Relaxed crystal structures

HTeO3 (Pna21), relaxed in r2SCAN+D4:
{"group": "Pna2_1", "cell": {"a": 12.055, "b": 8.033, "c": 4.741}, "sites": [["H", "4a", 0.2215, 0.1129, 0], ["H", "4a", 0.2503, 0.3851, 0.1937], ["Te", "4a", 0.0599, 0.6407, 0.044], ["Te", "4a", 0.11, 0.0341, 0.409], ["O", "4a", 0.0152, 0.9082, 0.6683], ["O", "4a", 0.0486, 0.5457, 0.4035], ["O", "4a", 0.0762, 0.2349, 0.6094], ["O", "4a", 0.1473, 0.8376, 0.2211], ["O", "4a", 0.2084, 0.1678, 0.1827], ["O", "4a", 0.2315, 0.0043, 0.6745]]}

ZnMoTeO6 (P21212), relaxed in r2SCAN+D4:
{"group": "P2_12_12", "cell": {"a": 5.021, "b": 5.251, "c": 8.859}, "sites": [["Zn", "2a", 0, 0, 0.0241], ["Te", "2b", 0, 0.5, 0.2461], ["Mo", "2b", 0.5, 0, 0.3102], ["O", "4c", 0.2231, 0.6738, 0.1062], ["O", "4c", 0.237, 0.1771, 0.2067], ["O", "4c", 0.6528, 0.2147, 0.4263]]}

TeSO6 (C2/m), relaxed in r2SCAN+D4:
{"group": "C2/m", "cell": {"a": 7.375, "b": 7.066, "c": 7.823, "beta": 85.88}, "sites": [["Te", "4e", 0.25, 0.25, 0], ["S", "4i", 0.2837, 0, 0.3388], ["O", "4i", 0.1997, 0, 0.9195], ["O", "4g", 0, 0.3114, 0], ["O", "8j", 0.2038, 0.1743, 0.2393], ["O", "4i", 0.4755, 0, 0.3179], ["O", "4i", 0.1876, 0, 0.5015]]}

TeSO6 (P21), relaxed in r2SCAN+D4:
{"group": "P2_1", "cell": {"a": 5.175, "b": 4.854, "c": 8.288, "beta": 74.76}, "sites": [["Te", "2a", 0.7545, 0, 0.0015], ["S", "2a", 0.8227, 0.2924, 0.3389], ["O", "2a", 0.9833, 0.3068, 0.9181], ["O", "2a", 0.5182, 0.6906, 0.0721], ["O", "2a", 0.6482, 0.1668, 0.2207], ["O", "2a", 0.1174, 0.3226, 0.2159], ["O", "2a", 0.7053, 0.5524, 0.3866], ["O", "2a", 0.855, 0.0894, 0.4535]]}

P2Te3O14 (R-3m), relaxed in r2SCAN+D4:
{"group": "R-3m", "cell": {"a": 7.001, "c": 18.22}, "sites": [["Te", "9d", 0.5, 0, 0.5], ["P", "6c", 0, 0, 0.302], ["O", "6c", 0, 0, 0.3816], ["O", "18h", 0.213, 0.787, 0.9348], ["O", "18h", 0.1314, 0.8686, 0.1398]]}

B2TeO6 (P-1), relaxed in r2SCAN+D4:
{"group": "P-1", "cell": {"a": 4.744, "b": 4.738, "c": 5.154, "alpha": 80.45, "beta": 83.18, "gamma": 120.15}, "sites": [["Te", "1a", 0, 0, 0], ["B", "2i", 0.27, 0.5953, 0.221], ["O", "2i", 0.2272, 0.2864, 0.2223], ["O", "2i", 0.5773, 0.8614, 0.2243], ["O", "2i", 1.0011, 0.6352, 0.2264]]}

Te3S2O15 (P21/m), relaxed in r2SCAN+D4:
{"group": "P2_1/m", "cell": {"a": 5.124, "b": 7.124, "c": 14.233, "beta": 99.57}, "sites": [["Te", "2a", 0, 0, 0], ["Te", "4f", 0.5863, 0, 0.1825], ["S", "2e", 0.8045, 0.25, 0.3618], ["S", "2e", 0.3593, 0.75, 0.3334], ["O", "4f", 0.3427, 0.9381, 0.0704], ["O", "4f", 0.8643, 0.0632, 0.1129], ["O", "2e", 0.1201, 0.25, 0.9899], ["O", "2e", 0.7321, 0.75, 0.1905], ["O", "2e", 0.4385, 0.25, 0.1718], ["O", "4f", 0.8402, 0.0764, 0.2933], ["O", "4f", 0.3226, 0.9233, 0.2599], ["O", "2e", 0.5444, 0.25, 0.3832], ["O", "2e", 0.0357, 0.25, 0.4308], ["O", "2e", 0.618, 0.75, 0.3862], ["O", "2e", 0.129, 0.75, 0.3753]]}

Te3S2O15 (P-1), relaxed in r2SCAN+D4:
{"group": "P-1", "cell": {"a": 5.123, "b": 7.127, "c": 13.654, "alpha": 82.77, "beta": 90.01, "gamma": 90.04}, "sites": [["Te", "1a", 0, 0, 0], ["Te", "1c", 0, 0.5, 0], ["Te", "2i", 0.5021, 0.9545, 0.1896], ["Te", "2i", 0.5023, 0.4549, 0.1889], ["S", "2i", 0.6403, 0.1617, 0.3743], ["S", "2i", 0.2052, 0.6651, 0.3462], ["O", "2i", 0.3091, 0.9202, 0.0736], ["O", "2i", 0.3105, 0.5445, 0.0728], ["O", "2i", 0.8113, 0.0353, 0.1168], ["O", "2i", 0.8123, 0.409, 0.1169], ["O", "2i", 0.1247, 0.2525, 0.9897], ["O", "2i", 0.6443, 0.7028, 0.1976], ["O", "2i", 0.3594, 0.2072, 0.1782], ["O", "2i", 0.7066, 0.004, 0.304], ["O", "2i", 0.7072, 0.3514, 0.303], ["O", "2i", 0.2044, 0.8579, 0.2708], ["O", "2i", 0.2035, 0.5118, 0.2692], ["O", "2i", 0.3707, 0.1566, 0.3968], ["O", "2i", 0.8406, 0.1456, 0.4455], ["O", "2i", 0.439, 0.6503, 0.4014], ["O", "2i", 0.9546, 0.6538, 0.3887]]}

Te3S2O15 (C2/c), relaxed in r2SCAN+D4:
{"group": "C2/c", "cell": {"a": 27.021, "b": 5.04, "c": 7.056, "beta": 97.54}, "sites": [["Te", "4a", 0, 0, 0], ["Te", "8f", 0.0959, 0.4969, 0.0747], ["S", "8f", 0.1806, 0.7902, 0.3619], ["O", "4e", 0, 0.1386, 0.25], ["O", "8f", 0.0609, 0.1835, 0.9778], ["O", "8f", 0.0354, 0.6861, 0.0969], ["O", "8f", 0.0959, 0.3458, 0.3258], ["O", "8f", 0.1333, 0.7962, 0.1965], ["O", "8f", 0.1557, 0.6973, 0.5444], ["O", "8f", 0.2154, 0.5973, 0.3214], ["O", "8f", 0.1928, 0.0599, 0.3958]]}

WTe2S2O15 (Cc), relaxed in r2SCAN+D4:
{"group": "Cc", "cell": {"a": 27.765, "b": 5.193, "c": 7.143, "beta": 97.37}, "sites": [["W", "4a", 0, -0.004, -0.0094], ["Te", "4a", 0.0958, 0.5007, 0.0501], ["Te", "4a", 0.9042, 0.5004, 0.9551], ["S", "4a", 0.1808, 0.7187, 0.3426], ["S", "4a", 0.8192, 0.2813, 0.6629], ["O", "4a", 0, 0.1095, 0.25], ["O", "4a", 0.048, 0.2508, 0.9672], ["O", "4a", 0.9521, 0.7506, 0.0374], ["O", "4a", 0.0482, 0.7522, 0.0851], ["O", "4a", 0.9518, 0.2492, 0.9194], ["O", "4a", 0.0947, 0.3557, 0.2992], ["O", "4a", 0.9053, 0.6443, 0.7054], ["O", "4a", 0.1443, 0.7542, 0.1509], ["O", "4a", 0.8557, 0.2465, 0.8545], ["O", "4a", 0.1441, 0.7533, 0.4976], ["O", "4a", 0.8559, 0.2459, 0.5077], ["O", "4a", 0.1996, 0.4657, 0.3519], ["O", "4a", 0.8004, 0.5343, 0.6531], ["O", "4a", 0.2094, -0.0563, 0.3579], ["O", "4a", 0.7906, 1.0562, 0.648]]}

WTe2S2O15 (P-1), relaxed in r2SCAN+D4:
{"group": "P-1", "cell": {"a": 5.181, "b": 7.141, "c": 13.668, "alpha": 82.56, "beta": 87.98, "gamma": 90.04}, "sites": [["W", "1a", 0, 0, 0], ["W", "1c", 0, 0.5, 0], ["Te", "2i", 0.4835, 0.9522, 0.1937], ["Te", "2i", 0.4837, 0.4526, 0.1932], ["S", "2i", 0.6439, 0.1588, 0.3743], ["S", "2i", 0.1922, 0.6606, 0.3557], ["O", "2i", 0.2737, 0.9217, 0.0857], ["O", "2i", 0.2758, 0.5363, 0.0847], ["O", "2i", 0.772, 0.0312, 0.1084], ["O", "2i", 0.7735, 0.4152, 0.1088], ["O", "2i", 0.1057, 0.2512, 0.9952], ["O", "2i", 0.6266, 0.7014, 0.1978], ["O", "2i", 0.3416, 0.2041, 0.1859], ["O", "2i", 0.6981, 0.0022, 0.3018], ["O", "2i", 0.6978, 0.3503, 0.3013], ["O", "2i", 0.193, 0.8541, 0.2808], ["O", "2i", 0.192, 0.5071, 0.2793], ["O", "2i", 0.3814, 0.1507, 0.4065], ["O", "2i", 0.8543, 0.1442, 0.4372], ["O", "2i", 0.4233, 0.6462, 0.4079], ["O", "2i", 0.9426, 0.6486, 0.4005]]}

WTe5S4O30 (P-1), relaxed in r2SCAN+D4:
{"group": "P-1", "cell": {"a": 5.149, "b": 7.138, "c": 13.651, "alpha": 82.49, "beta": 89.33, "gamma": 89.96}, "sites": [["W", "1a", 0, 0, 0], ["Te", "1c", 0, 0.5, 0], ["Te", "2i", 0.4951, 0.955, 0.193], ["Te", "2i", 0.4975, 0.4562, 0.1893], ["S", "2i", 0.6423, 0.1631, 0.3751], ["S", "2i", 0.2007, 0.6617, 0.3498], ["O", "2i", 0.2877, 0.9271, 0.0821], ["O", "2i", 0.3063, 0.5466, 0.0739], ["O", "2i", 0.7865, 0.0296, 0.1103], ["O", "2i", 0.8069, 0.4083, 0.117], ["O", "2i", 0.1124, 0.2531, 0.9924], ["O", "2i", 0.6386, 0.7039, 0.1979], ["O", "2i", 0.3545, 0.2084, 0.1814], ["O", "2i", 0.7062, 0.0057, 0.3039], ["O", "2i", 0.7021, 0.3533, 0.3031], ["O", "2i", 0.2015, 0.8582, 0.2768], ["O", "2i", 0.1994, 0.5131, 0.2709], ["O", "2i", 0.3754, 0.1548, 0.4011], ["O", "2i", 0.8463, 0.1478, 0.4434], ["O", "2i", 0.4331, 0.6442, 0.4041], ["O", "2i", 0.9504, 0.6494, 0.3928]]}

VTeO4 (P21/c), relaxed in r2SCAN+D4:
{"group": "P2_1/c", "cell": {"a": 4.345, "b": 13.398, "c": 5.406, "beta": 91.17}, "sites": [["Te", "4e", 0.046, 0.3904, 0.6453], ["V", "4e", 0.6715, 0.1602, 0.6648], ["O", "4e", 0.2995, 0.1644, 0.6751], ["O", "4e", 0.8224, 0.0473, 0.8691], ["O", "4e", 0.8007, 0.2228, 0.9836], ["O", "4e", 0.7501, 0.0804, 0.3771]]}

H2TeO4 (P21/c), relaxed in r2SCAN+D4:
{"group": "P2_1/c", "cell": {"a": 5.732, "b": 4.859, "c": 5.241, "beta": 112.08}, "sites": [["Te", "2a", 0, 0, 0], ["O", "4e", 0.8846, 0.3049, 0.1575], ["O", "4e", 0.3348, 0.1441, 0.1384], ["H", "4e", 0.3824, 0.2189, 0.9912]]}

B2TeO6 (P-1), relaxed in r2SCAN+rVV10:
{"group": "P-1", "cell": {"a": 4.738, "b": 4.731, "c": 5.115, "alpha": 80.42, "beta": 83.06, "gamma": 120.16}, "sites": [["Te", "1a", 0, 0, 0], ["B", "2i", 0.2691, 0.5944, 0.2235], ["O", "2i", 0.228, 0.2856, 0.2242], ["O", "2i", 0.5764, 0.8622, 0.2266], ["O", "2i", -0.0013, 0.6329, 0.2283]]}

B2TeO6 (P21/c), relaxed in r2SCAN+D4:
{"group": "P2_1/n", "cell": {"a": 4.674, "b": 5.14, "c": 7.972, "beta": 89.38}, "sites": [["Te", "2a", 0, 0, 0], ["B", "4e", 0.5039, 0.2499, 0.8407], ["O", "4e", 0.1314, 0.1872, 0.1909], ["O", "4e", 0.6737, 0.2206, 0.9796], ["O", "4e", 0.2132, 0.2263, 0.8536]]}

B2TeO6 (P21/c), relaxed in r2SCAN+D4:
{"group": "P2_1/c", "cell": {"a": 8.089, "b": 5.107, "c": 9.277, "beta": 90.32}, "sites": [["Te", "4e", 0.7492, -0.0029, 0.8739], ["B", "4e", 0.082, 0.2365, 0.8728], ["B", "4e", 0.5815, 0.2454, 0.1223], ["O", "4e", 0.9277, 0.2169, 0.933], ["O", "4e", 0.719, 0.1996, 0.703], ["O", "4e", 0.5979, 0.2145, 0.9758], ["O", "4e", 0.5709, 0.7726, 0.8147], ["O", "4e", 0.7785, 0.7881, 0.044], ["O", "4e", 0.9052, 0.788, 0.7717]]}
